Relaxed structures from a DFT study of the Σ5 (430)/(100)[001] asymmetric tilt grain boundary in CsCl-type RhAl

They can include metastable forms and reference structures, such as a clean host or a free molecule. Learned potentials proposed many of the starting structures, and made any amorphous part.

One form of the boundary (90 Al and 90 Rh atoms), relaxed in r2SCAN:
180
Lattice="5.9571 0 -0.0001 2.9785 14.8927 0.002 -0.0095 -6.3741 27.7747" pbc="T T T"
Al 1.489 7.446 0
Al 4.468 7.446 0
Rh 2.979 9.534 0.334
Rh 5.957 9.534 0.333
Al 4.47 11.615 0.623
Al 7.445 11.615 0.624
Rh 2.977 13.699 0.907
Rh 5.958 13.699 0.901
Al 1.485 0.897 1.167
Al 4.472 0.899 1.159
Rh 2.979 2.99 1.469
Rh 5.956 2.989 1.471
Al 1.491 5.082 1.739
Al 4.465 5.082 1.739
Rh 2.978 7.14 2.065
Rh 5.957 7.141 2.056
Al 4.468 9.23 2.447
Al 7.447 9.23 2.447
Rh 2.98 11.345 2.694
Rh 5.957 11.337 2.686
Al 4.463 13.39 3.044
Al 7.452 13.391 3.054
Rh 2.986 0.603 3.209
Rh 5.952 0.598 3.239
Al 1.483 2.687 3.566
Al 4.472 2.684 3.573
Rh 2.978 4.802 3.816
Rh 5.956 4.809 3.807
Al 4.466 6.923 4.208
Al 7.447 6.924 4.208
Rh 2.979 8.942 4.436
Rh 5.957 8.929 4.422
Al 4.457 11.013 4.8
Al 7.459 11.017 4.791
Rh 5.955 13.088 5.093
Al 1.546 0.326 5.246
Rh 2.978 13.198 5.199
Al 4.409 0.312 5.337
Rh 2.974 2.436 5.653
Rh 5.953 2.353 5.678
Al 1.475 4.489 5.797
Al 4.479 4.485 5.8
Rh 2.977 6.608 6.297
Rh 5.955 6.599 6.293
Rh 5.97 10.55 6.711
Rh 2.973 10.616 6.741
Rh 2.875 0.028 7.275
Al 7.377 12.54 7.42
Al 6.136 -0.024 7.483
Al 4.458 8.642 7.509
Al 7.457 8.637 7.52
Al 4.551 12.449 7.476
Al 1.533 2.515 7.875
Al 4.429 2.472 7.863
Al 4.465 5.706 8.117
Al 7.444 5.706 8.116
Rh 2.976 7.274 9.327
Rh 5.954 7.267 9.329
Rh 5.948 -1.654 9.371
Rh 2.976 4.182 9.435
Rh 5.954 4.177 9.438
Rh 2.974 10.213 9.39
Rh 5.95 10.215 9.378
Rh 2.974 -1.628 9.461
Rh 5.95 1.287 9.526
Rh 2.972 1.268 9.597
Al 4.466 8.804 10.794
Al 7.439 8.804 10.793
Al 4.464 11.709 10.774
Al 7.438 11.705 10.775
Al 1.467 -0.239 10.929
Al 4.478 -0.237 10.929
Al 4.466 5.737 10.875
Al 7.441 5.736 10.873
Al 1.485 2.736 10.957
Al 4.461 2.739 10.958
Rh 2.974 7.262 12.308
Rh 5.953 7.261 12.308
Rh 2.973 -1.716 12.422
Rh 5.952 -1.715 12.412
Rh 2.974 4.259 12.418
Rh 5.952 4.254 12.424
Rh 2.974 10.239 12.374
Rh 5.952 10.238 12.371
Rh 2.973 1.267 12.503
Rh 5.952 1.262 12.492
Al 4.463 5.772 13.841
Al 7.442 5.772 13.841
Al 4.465 8.763 13.832
Al 7.44 8.763 13.832
Al 1.485 -3.185 13.888
Al 4.463 -3.185 13.886
Al 1.486 -0.241 13.944
Al 4.461 -0.24 13.943
Al 1.484 2.751 13.934
Al 4.463 2.751 13.934
Rh 2.974 7.26 15.283
Rh 5.952 7.255 15.272
Rh 2.974 -1.716 15.404
Rh 5.952 -1.717 15.402
Rh 2.973 4.268 15.352
Rh 5.952 4.264 15.358
Rh 2.974 10.238 15.363
Rh 5.952 10.238 15.354
Rh 2.973 1.262 15.467
Rh 5.952 1.261 15.468
Al 4.465 5.784 16.818
Al 7.44 5.786 16.819
Al 4.448 8.759 16.847
Al 7.458 8.761 16.846
Al 1.485 2.786 16.902
Al 4.46 2.785 16.901
Al 1.487 -3.183 17
Al 4.462 -3.187 17.002
Al 1.487 -0.282 16.982
Al 4.459 -0.282 16.982
Rh 2.976 7.235 18.25
Rh 5.954 7.254 18.178
Rh 2.972 4.345 18.338
Rh 5.95 4.34 18.34
Rh 5.952 10.15 18.314
Rh 2.975 -1.692 18.397
Rh 5.951 -1.69 18.386
Rh 5.95 1.248 18.449
Rh 2.972 1.255 18.447
Rh 2.978 10.177 18.404
Al 1.482 2.816 19.659
Al 4.461 2.817 19.659
Al 7.393 6.007 19.901
Al 4.496 6.05 19.912
Al 4.375 -3.927 20.3
Al 1.469 -0.115 20.255
Al 4.468 -0.119 20.267
Al 2.789 8.546 20.293
Al 1.549 -4.017 20.356
Rh 6.051 8.495 20.501
Rh 5.953 -2.094 21.035
Rh 2.956 -2.027 21.065
Rh 2.971 1.923 21.483
Rh 5.948 1.914 21.478
Al 4.447 4.037 21.976
Al 7.451 4.033 21.979
Rh 5.952 6.086 22.122
Rh 2.972 6.17 22.098
Al 4.517 8.211 22.439
Al 7.38 8.196 22.529
Rh 5.947 -4.676 22.576
Rh 2.971 -4.566 22.683
Al 1.466 -2.494 22.985
Al 4.468 -2.491 22.975
Rh 5.947 -0.42 23.339
Rh 2.969 -0.407 23.354
Al 1.478 1.599 23.568
Al 4.46 1.599 23.568
Rh 2.97 3.713 23.968
Rh 5.948 3.72 23.959
Al 4.454 5.838 24.203
Al 7.443 5.835 24.209
Rh 2.974 7.925 24.536
Rh 5.939 7.919 24.566
Al 1.473 -4.869 24.722
Al 4.463 -4.868 24.732
Rh 2.968 -2.814 25.089
Rh 5.946 -2.822 25.081
Al 1.479 -0.707 25.329
Al 4.458 -0.707 25.328
Rh 2.969 1.382 25.72
Rh 5.947 1.383 25.71
Al 4.46 3.441 26.036
Al 7.435 3.441 26.036
Rh 2.969 5.534 26.304
Rh 5.947 5.532 26.307
Al 4.453 7.624 26.617
Al 7.441 7.625 26.609
Rh 2.967 -5.177 26.875
Rh 5.948 -5.176 26.868
Al 1.481 -3.093 27.152
Al 4.456 -3.093 27.152
Rh 2.968 -1.012 27.442
Rh 5.947 -1.012 27.441

One form of the boundary (86 Al and 86 Rh atoms), relaxed in r2SCAN:
172
Lattice="5.9571 0 0 0 14.8927 -0.0022 0 2.8767 26.5767" pbc="T T T"
Rh 1.489 0.001 0.008
Al 0.003 2.067 0.416
Al 2.976 2.067 0.416
Rh 1.489 4.146 0.639
Rh 4.468 4.144 0.631
Al 0.002 6.244 0.92
Al 2.976 6.244 0.92
Rh 1.489 8.354 1.145
Rh 4.468 8.35 1.145
Al 2.981 10.434 1.437
Al 5.955 10.434 1.437
Rh 1.489 12.548 1.7
Rh 4.468 12.549 1.697
Al 2.981 14.635 2.112
Al 5.955 14.635 2.112
Rh 1.489 1.794 2.497
Rh 4.468 1.781 2.479
Al 2.992 3.877 2.761
Al 5.944 3.877 2.761
Rh 1.489 5.964 2.946
Rh 4.468 5.963 2.941
Al 0.002 8.058 3.233
Al 2.977 8.058 3.233
Rh 1.489 10.175 3.516
Rh 4.468 10.182 3.512
Al 0.001 12.193 3.696
Al 2.977 12.193 3.696
Rh 1.489 14.293 4.189
Rh 4.468 14.28 4.199
Rh 1.489 3.641 4.763
Rh 4.468 3.608 4.777
Al 2.994 1.473 4.907
Al 5.941 1.473 4.907
Al 2.998 5.726 5.159
Al 5.938 5.726 5.159
Rh 1.489 7.816 5.167
Rh 4.468 7.83 5.155
Al 2.984 10.045 5.717
Al 5.951 10.045 5.717
Al 0.029 13.408 6.037
Al 2.949 13.408 6.037
Al 1.489 2.888 7.008
Rh 4.468 14.918 7.248
Rh 1.489 15.085 7.225
Rh 4.468 2.874 7.338
Rh 1.489 5.734 7.275
Rh 4.468 5.907 7.289
Rh 1.489 11.814 7.32
Rh 4.468 11.831 7.301
Rh 1.489 8.909 7.499
Rh 4.468 8.915 7.5
Al 3.041 4.424 8.749
Al 5.895 4.424 8.749
Al 0.01 7.329 8.744
Al 2.968 7.329 8.744
Al 3.019 1.456 8.804
Al 5.917 1.456 8.804
Al 2.984 10.37 8.841
Al 5.951 10.37 8.841
Al 0.004 13.371 8.755
Al 2.975 13.371 8.755
Rh 1.489 2.934 10.27
Rh 4.468 2.926 10.327
Rh 1.489 5.871 10.289
Rh 4.468 5.896 10.325
Rh 1.489 11.883 10.324
Rh 4.468 11.88 10.329
Rh 4.468 14.835 10.283
Rh 1.489 14.859 10.26
Rh 1.489 8.87 10.356
Rh 4.468 8.874 10.362
Al 0.006 1.443 11.781
Al 2.972 1.443 11.781
Al 0.003 4.411 11.79
Al 2.976 4.411 11.79
Al 0.005 7.387 11.787
Al 2.974 7.387 11.787
Al 2.979 10.369 11.796
Al 5.956 10.369 11.796
Al 0.005 13.358 11.786
Al 2.973 13.358 11.786
Rh 1.489 2.923 13.304
Rh 4.468 2.918 13.303
Rh 1.489 5.894 13.278
Rh 4.468 5.898 13.287
Rh 1.489 8.882 13.287
Rh 4.468 8.883 13.29
Rh 1.489 11.867 13.291
Rh 4.468 11.871 13.299
Rh 1.489 14.848 13.274
Rh 4.468 14.842 13.273
Al 2.984 4.407 14.791
Al 5.952 4.407 14.791
Al 0.001 7.397 14.781
Al 2.978 7.397 14.781
Al 2.984 10.379 14.791
Al 5.952 10.379 14.791
Al 2.981 13.354 14.787
Al 5.954 13.354 14.787
Al 2.985 16.323 14.796
Al 5.951 16.323 14.796
Rh 1.489 5.885 16.248
Rh 1.489 8.891 16.215
Rh 4.468 8.895 16.221
Rh 1.489 2.931 16.294
Rh 4.468 2.907 16.317
Rh 4.468 5.882 16.253
Rh 1.489 11.87 16.252
Rh 4.468 11.895 16.288
Rh 1.489 14.84 16.25
Rh 4.468 14.832 16.308
Al 0.006 7.396 17.736
Al 2.973 7.396 17.736
Al 2.982 4.395 17.822
Al 5.953 4.395 17.822
Al 2.989 10.436 17.833
Al 5.947 10.436 17.833
Al 0.062 13.341 17.828
Al 2.916 13.341 17.828
Al 0.04 16.309 17.773
Al 2.938 16.309 17.773
Rh 1.489 8.851 19.077
Rh 4.468 8.856 19.078
Rh 1.489 14.892 19.239
Rh 1.489 2.847 19.329
Rh 1.489 5.935 19.276
Rh 4.468 5.951 19.257
Rh 1.489 11.859 19.288
Rh 4.468 12.032 19.302
Rh 4.468 2.68 19.352
Al 4.468 14.877 19.569
Al 3.008 4.357 20.54
Al 5.928 4.357 20.54
Al 0.006 7.72 20.86
Al 2.973 7.72 20.86
Rh 1.489 9.935 21.422
Rh 4.468 9.949 21.41
Al 0.019 12.04 21.418
Al 2.959 12.04 21.418
Al 0.016 16.292 21.67
Al 2.963 16.292 21.67
Rh 4.468 14.125 21.814
Rh 1.489 14.157 21.8
Rh 1.489 3.485 22.379
Rh 4.468 3.472 22.388
Al 2.98 5.573 22.881
Al 5.956 5.573 22.881
Rh 1.489 7.584 23.065
Rh 4.468 7.59 23.062
Al 2.981 9.707 23.344
Al 5.955 9.707 23.344
Rh 1.489 11.803 23.636
Rh 4.468 11.801 23.631
Al 0.013 13.888 23.816
Al 2.965 13.888 23.816
Rh 1.489 15.984 24.098
Rh 4.468 15.971 24.08
Al 0.002 3.13 24.465
Al 2.976 3.13 24.465
Rh 1.489 5.217 24.88
Rh 4.468 5.217 24.877
Al 0.002 7.332 25.14
Al 2.977 7.332 25.14
Rh 1.489 9.415 25.432
Rh 4.468 9.411 25.432
Al 2.981 11.521 25.658
Al 5.955 11.521 25.658
Rh 1.489 13.621 25.946
Rh 4.468 13.619 25.938
Al 2.981 15.699 26.162
Al 5.954 15.699 26.162
Rh 4.468 17.764 26.569

One form of the boundary (45 Al and 45 Rh atoms), relaxed in r2SCAN:
90
Lattice="2.9785 0 0 0 14.8927 -0.01 0 0.1138 27.8349" pbc="T T T"
Al 1.489 7.446 0
Rh 0 9.545 0.268
Al 1.489 11.651 0.509
Rh 0 13.717 0.861
Al 1.489 0.885 1.286
Rh 0 2.975 1.537
Al 1.489 5.07 1.818
Rh 0 7.146 2.069
Al 1.489 9.218 2.329
Rh 0 11.354 2.563
Al 1.489 13.471 2.983
Rh 0 0.605 3.355
Al 1.489 2.679 3.663
Rh 0 4.816 3.853
Al 1.489 6.879 4.276
Rh 0 8.977 4.4
Al 1.489 11.004 4.507
Rh 0 13.094 5.051
Rh 0 2.475 5.621
Al 1.489 0.293 6.034
Al 1.489 4.558 5.969
Rh 0 6.719 6.341
Al 1.489 8.813 6.571
Al 1.489 12.071 6.815
Rh 0 1.444 8.045
Rh 0 4.34 7.964
Rh 0 10.436 8.045
Rh 0 13.54 8.029
Al 1.489 6.057 9.036
Al 1.489 2.964 9.415
Al 1.489 0.094 9.487
Al 1.489 8.97 9.463
Al 1.489 11.986 9.503
Rh 0 7.453 10.821
Rh 0 4.548 10.878
Rh 0 1.539 11.002
Rh 0 10.462 10.999
Rh 0 13.452 10.981
Al 1.489 3.093 12.38
Al 1.489 6.009 12.357
Al 1.489 8.93 12.404
Al 1.489 14.94 12.443
Al 1.489 11.938 12.463
Rh 0 1.56 13.911
Rh 0 4.552 13.888
Rh 0 7.494 13.917
Rh 0 10.436 13.947
Rh 0 13.428 13.924
Al 1.489 3.05 15.372
Al 1.489 6.058 15.431
Al 1.489 14.941 15.381
Al 1.489 8.978 15.478
Al 1.489 11.895 15.455
Rh 0 4.526 16.836
Rh 0 13.449 16.833
Rh 0 1.536 16.854
Rh 0 7.535 17.014
Rh 0 10.44 16.957
Al 1.489 3.002 18.332
Al 1.489 14.893 18.348
Al 1.489 6.018 18.372
Al 1.489 12.023 18.42
Al 1.489 8.931 18.799
Rh 0 1.448 19.806
Rh 0 4.552 19.79
Rh 0 13.544 19.79
Rh 0 10.648 19.871
Al 1.489 2.916 21.02
Al 1.489 6.175 21.264
Rh 0 8.269 21.494
Al 1.489 14.694 21.801
Al 1.489 10.43 21.866
Rh 0 12.513 22.213
Rh 0 1.894 22.784
Al 1.489 3.984 23.328
Rh 0 6.011 23.435
Al 1.489 8.109 23.559
Rh 0 10.172 23.982
Al 1.489 12.309 24.172
Rh 0 14.383 24.48
Al 1.489 1.517 24.852
Rh 0 3.633 25.272
Al 1.489 5.77 25.506
Rh 0 7.841 25.766
Al 1.489 9.917 26.017
Rh 0 12.013 26.298
Al 1.489 14.103 26.549
Rh 0 1.271 26.973
Al 1.489 3.337 27.326
Rh 0 5.443 27.566

One form of the boundary (46 Al and 46 Rh atoms), relaxed in r2SCAN:
92
Lattice="2.9785 0 0 0 14.8927 0.0003 0 -4.9437 28.5756" pbc="T T T"
Rh 1.489 0 0
Al 0 2.084 0.24
Rh 1.489 4.169 0.508
Al 0 6.258 0.81
Rh 1.489 8.354 1.228
Al 0 10.429 1.639
Rh 1.489 12.514 1.841
Al 0 -0.298 2.108
Rh 1.489 1.782 2.31
Al 0 3.856 2.58
Rh 1.489 5.99 2.848
Al 0 8.102 3.346
Rh 1.489 10.137 3.707
Al 0 12.226 3.979
Rh 1.489 -0.517 4.195
Al 0 1.507 4.472
Rh 1.489 3.554 4.661
Al 0 5.603 4.786
Rh 1.489 7.683 5.389
Rh 1.489 11.993 5.948
Al 0 -0.837 6.314
Al 0 9.786 6.329
Al 0 3.465 6.805
Al 0 6.601 7.137
Rh 1.489 -1.054 8.314
Rh 1.489 2.039 8.299
Rh 1.489 10.867 8.35
Rh 1.489 4.995 8.385
Rh 1.489 8.047 8.381
Al 0 0.476 9.655
Al 0 12.385 9.724
Al 0 3.426 9.778
Al 0 9.512 9.814
Al 0 6.503 9.854
Rh 1.489 -0.985 11.283
Rh 1.489 1.97 11.312
Rh 1.489 4.967 11.333
Rh 1.489 7.975 11.332
Rh 1.489 10.944 11.34
Al 0 0.488 12.758
Al 0 3.468 12.779
Al 0 6.464 12.801
Al 0 9.46 12.809
Al 0 12.439 12.773
Rh 1.489 -0.99 14.276
Rh 1.489 1.987 14.284
Rh 1.489 4.975 14.288
Rh 1.489 7.962 14.291
Rh 1.489 10.939 14.3
Al 0 -2.489 15.802
Al 0 0.489 15.767
Al 0 3.486 15.775
Al 0 6.482 15.797
Al 0 9.461 15.817
Rh 1.489 -0.994 17.235
Rh 1.489 1.974 17.244
Rh 1.489 4.983 17.243
Rh 1.489 7.979 17.264
Rh 1.489 10.934 17.292
Al 0 3.447 18.721
Al 0 0.438 18.762
Al 0 6.524 18.798
Al 0 -2.436 18.852
Al 0 9.474 18.92
Rh 1.489 -0.917 20.226
Rh 1.489 1.903 20.195
Rh 1.489 4.955 20.191
Rh 1.489 7.911 20.276
Rh 1.489 11.004 20.261
Al 0 3.349 21.439
Al 0 6.485 21.771
Al 0 0.163 22.247
Al 0 10.787 22.261
Rh 1.489 -2.044 22.627
Rh 1.489 2.266 23.187
Al 0 4.346 23.79
Rh 1.489 6.396 23.915
Al 0 8.442 24.104
Rh 1.489 10.467 24.381
Al 0 -2.276 24.597
Rh 1.489 -0.187 24.869
Al 0 1.847 25.23
Rh 1.489 3.959 25.728
Al 0 6.094 25.996
Rh 1.489 8.168 26.265
Al 0 10.247 26.468
Rh 1.489 -2.564 26.734
Al 0 -0.479 26.937
Rh 1.489 1.595 27.348
Al 0 3.692 27.766
Rh 1.489 5.78 28.068
Al 0 7.865 28.336

One form of the boundary (42 Al and 42 Rh atoms), relaxed in r2SCAN:
84
Lattice="2.9785 0 0 0 14.8927 0.0051 0 -0.6974 26.1978" pbc="T T T"
Al 0 7.446 0
Rh 1.489 9.513 0.258
Al 0 11.582 0.561
Rh 1.489 13.692 0.876
Al 0 0.922 1.157
Rh 1.489 3.01 1.508
Al 0 5.078 1.899
Rh 1.489 7.156 2.103
Al 0 9.221 2.379
Rh 1.489 11.297 2.621
Al 0 13.375 2.932
Rh 1.489 0.635 3.175
Al 0 2.755 3.633
Rh 1.489 4.785 3.969
Al 0 6.861 4.25
Rh 1.489 9.003 4.477
Al 0 11.024 4.785
Rh 1.489 13.076 4.989
Al 0 0.248 5.113
Rh 1.489 2.343 5.682
Rh 1.489 6.618 6.229
Al 0 4.426 6.65
Al 0 8.668 6.6
Al 0 13.027 7.127
Al 0 1.285 7.442
Rh 1.489 8.51 8.605
Rh 1.489 11.611 8.614
Rh 1.489 2.734 8.677
Rh 1.489 5.545 8.654
Rh 1.489 14.573 8.685
Al 0 7.063 10.027
Al 0 10.037 9.957
Al 0 4.194 10.126
Al 0 13.007 10.087
Al 0 1.19 10.163
Rh 1.489 2.664 11.632
Rh 1.489 5.624 11.645
Rh 1.489 8.578 11.576
Rh 1.489 11.541 11.606
Rh 1.489 14.547 11.628
Al 0 1.162 13.119
Al 0 4.155 13.146
Al 0 7.102 13.099
Al 0 10.049 13.053
Al 0 13.043 13.079
Rh 1.489 -0.343 14.57
Rh 1.489 2.663 14.592
Rh 1.489 5.626 14.622
Rh 1.489 8.581 14.553
Rh 1.489 11.54 14.566
Al 0 13.014 16.035
Al 0 1.197 16.111
Al 0 10.011 16.072
Al 0 4.167 16.241
Al 0 7.141 16.171
Rh 1.489 -0.368 17.513
Rh 1.489 8.66 17.544
Rh 1.489 11.47 17.521
Rh 1.489 2.593 17.584
Rh 1.489 5.695 17.593
Al 0 12.92 18.756
Al 0 1.177 19.071
Al 0 9.778 19.548
Al 0 5.536 19.598
Rh 1.489 7.586 19.969
Rh 1.489 11.862 20.516
Al 0 13.956 21.086
Rh 1.489 1.128 21.209
Al 0 3.181 21.413
Rh 1.489 5.202 21.721
Al 0 7.343 21.948
Rh 1.489 9.419 22.229
Al 0 11.45 22.565
Rh 1.489 13.569 23.023
Al 0 0.829 23.266
Rh 1.489 2.907 23.577
Al 0 4.983 23.819
Rh 1.489 7.049 24.096
Al 0 9.126 24.299
Rh 1.489 11.194 24.69
Al 0 13.282 25.041
Rh 1.489 0.513 25.322
Al 0 2.622 25.637
Rh 1.489 4.691 25.94

One form of the boundary (90 Al and 90 Rh atoms), relaxed in r2SCAN:
180
Lattice="5.9571 0 0.0021 2.9785 14.8927 -0.0062 -0.4213 -6.4746 27.8647" pbc="T T T"
Al 1.489 7.446 0
Al 4.468 7.446 0
Rh 2.976 9.535 0.327
Rh 5.955 9.539 0.329
Al 4.465 11.622 0.616
Al 7.443 11.621 0.623
Rh 2.981 13.704 0.91
Rh 5.958 13.702 0.903
Al 1.497 0.895 1.168
Al 4.477 0.894 1.176
Rh 2.982 2.989 1.472
Rh 5.962 2.985 1.474
Al 1.488 5.081 1.741
Al 4.464 5.081 1.74
Rh 2.971 7.135 2.056
Rh 5.949 7.143 2.051
Al 4.461 9.232 2.433
Al 7.437 9.23 2.433
Rh 2.976 11.341 2.679
Rh 5.945 11.34 2.676
Al 4.472 13.393 3.061
Al 7.466 13.394 3.062
Rh 2.997 0.605 3.231
Rh 5.988 0.602 3.252
Al 1.495 2.684 3.575
Al 4.477 2.685 3.569
Rh 2.97 4.808 3.815
Rh 5.947 4.823 3.803
Al 4.436 6.925 4.213
Al 7.416 6.929 4.214
Rh 2.964 8.934 4.399
Rh 5.936 8.93 4.402
Al 4.437 11.029 4.822
Al 7.418 11.027 4.754
Rh 6.001 13.105 5.083
Rh 3.011 13.154 5.167
Al 4.55 0.315 5.305
Al 1.586 0.306 5.377
Rh 3.006 2.434 5.65
Rh 5.987 2.41 5.654
Al 1.483 4.497 5.791
Al 4.476 4.492 5.797
Rh 2.895 6.608 6.32
Rh 5.872 6.6 6.319
Rh 2.839 10.469 6.697
Rh 5.915 10.476 6.707
Rh 3.237 0.055 7.293
Al 7.289 12.526 7.372
Al 4.348 8.6 7.565
Al 7.326 8.586 7.605
Al 0.938 -0.308 7.94
Al 1.375 2.539 7.875
Al 4.305 2.472 7.864
Al 4.326 11.799 8.01
Al 4.311 5.666 8.138
Al 7.293 5.668 8.138
Rh 2.817 7.218 9.38
Rh 5.792 7.215 9.381
Rh 2.773 10.161 9.44
Rh 5.768 10.152 9.443
Rh 2.771 -1.676 9.46
Rh 5.703 -1.745 9.467
Rh 5.739 1.225 9.498
Rh 2.791 4.142 9.47
Rh 5.767 4.137 9.469
Rh 2.749 1.229 9.6
Al 4.283 5.68 10.917
Al 7.259 5.679 10.916
Al 4.276 8.737 10.85
Al 7.26 8.714 10.873
Al 7.218 11.633 10.865
Al 4.263 11.654 10.869
Al 1.263 -0.285 10.963
Al 4.263 -0.265 10.955
Al 1.267 2.68 10.973
Al 4.259 2.688 10.979
Rh 2.787 7.194 12.368
Rh 5.761 7.193 12.368
Rh 2.778 10.173 12.423
Rh 5.754 10.169 12.428
Rh 2.766 -1.765 12.454
Rh 5.741 -1.764 12.461
Rh 2.762 1.217 12.523
Rh 5.741 1.211 12.512
Rh 2.776 4.2 12.457
Rh 5.757 4.195 12.459
Al 4.267 5.702 13.895
Al 7.246 5.705 13.894
Al 4.271 8.689 13.889
Al 7.248 8.691 13.889
Al 7.239 11.646 13.932
Al 4.263 11.651 13.924
Al 1.276 -0.286 13.973
Al 4.253 -0.285 13.973
Al 1.278 2.7 13.968
Al 4.257 2.702 13.967
Rh 2.783 7.193 15.35
Rh 5.763 7.187 15.338
Rh 2.771 -1.765 15.434
Rh 5.746 -1.769 15.438
Rh 2.768 4.21 15.403
Rh 5.748 4.205 15.405
Rh 2.784 10.168 15.4
Rh 5.758 10.17 15.407
Rh 2.763 1.212 15.493
Rh 5.737 1.21 15.494
Al 1.265 2.725 16.946
Al 4.241 2.724 16.945
Al 4.266 5.717 16.883
Al 7.257 5.725 16.889
Al 4.261 8.669 16.907
Al 7.262 8.689 16.899
Al 1.306 -3.229 16.997
Al 4.261 -3.249 16.993
Al 1.265 -0.31 16.988
Al 4.248 -0.332 17.012
Rh 5.776 7.176 18.262
Rh 5.751 -1.756 18.421
Rh 2.756 -1.748 18.419
Rh 2.757 4.267 18.393
Rh 5.733 4.262 18.392
Rh 2.785 7.179 18.363
Rh 2.821 10.149 18.395
Rh 5.753 10.081 18.401
Rh 2.732 1.19 18.48
Rh 5.708 1.186 18.482
Al 1.232 2.736 19.724
Al 4.213 2.738 19.724
Al 4.198 -3.394 19.852
Al 7.586 8.712 19.922
Al 4.219 5.933 19.998
Al 7.149 5.865 19.987
Al 1.198 -0.182 20.257
Al 4.176 -0.196 20.297
Al 1.236 -4.122 20.489
Rh 5.287 8.349 20.569
Rh 2.609 -2.072 21.154
Rh 5.685 -2.065 21.165
Rh 2.652 1.805 21.543
Rh 5.629 1.797 21.541
Al 4.049 3.913 22.064
Al 7.041 3.908 22.07
Rh 2.537 5.995 22.208
Rh 5.518 5.971 22.212
Al 6.938 8.099 22.484
Al 3.974 8.09 22.557
Rh 5.513 -4.749 22.695
Rh 2.523 -4.701 22.779
Al 4.088 -2.625 23.04
Al 1.106 -2.622 23.107
Rh 2.588 -0.526 23.46
Rh 5.56 -0.529 23.463
Al 1.108 1.475 23.648
Al 4.088 1.479 23.649
Rh 5.554 3.597 24.047
Rh 2.578 3.581 24.059
Al 4.048 5.72 24.293
Al 7.03 5.72 24.287
Rh 2.536 7.802 24.609
Rh 5.527 7.8 24.631
Al 1.059 -4.99 24.799
Al 4.053 -4.989 24.801
Rh 2.579 -2.936 25.185
Rh 5.548 -2.937 25.183
Al 1.088 -0.825 25.429
Al 4.064 -0.828 25.429
Rh 2.575 1.261 25.811
Rh 5.553 1.27 25.806
Al 4.06 3.323 26.122
Al 7.036 3.323 26.121
Rh 2.562 5.419 26.387
Rh 5.542 5.416 26.39
Al 4.047 7.511 26.686
Al 7.027 7.509 26.693
Rh 2.566 -5.298 26.959
Rh 5.543 -5.3 26.952
Al 1.082 -3.217 27.239
Al 4.06 -3.217 27.245
Rh 2.569 -1.135 27.533
Rh 5.548 -1.131 27.534
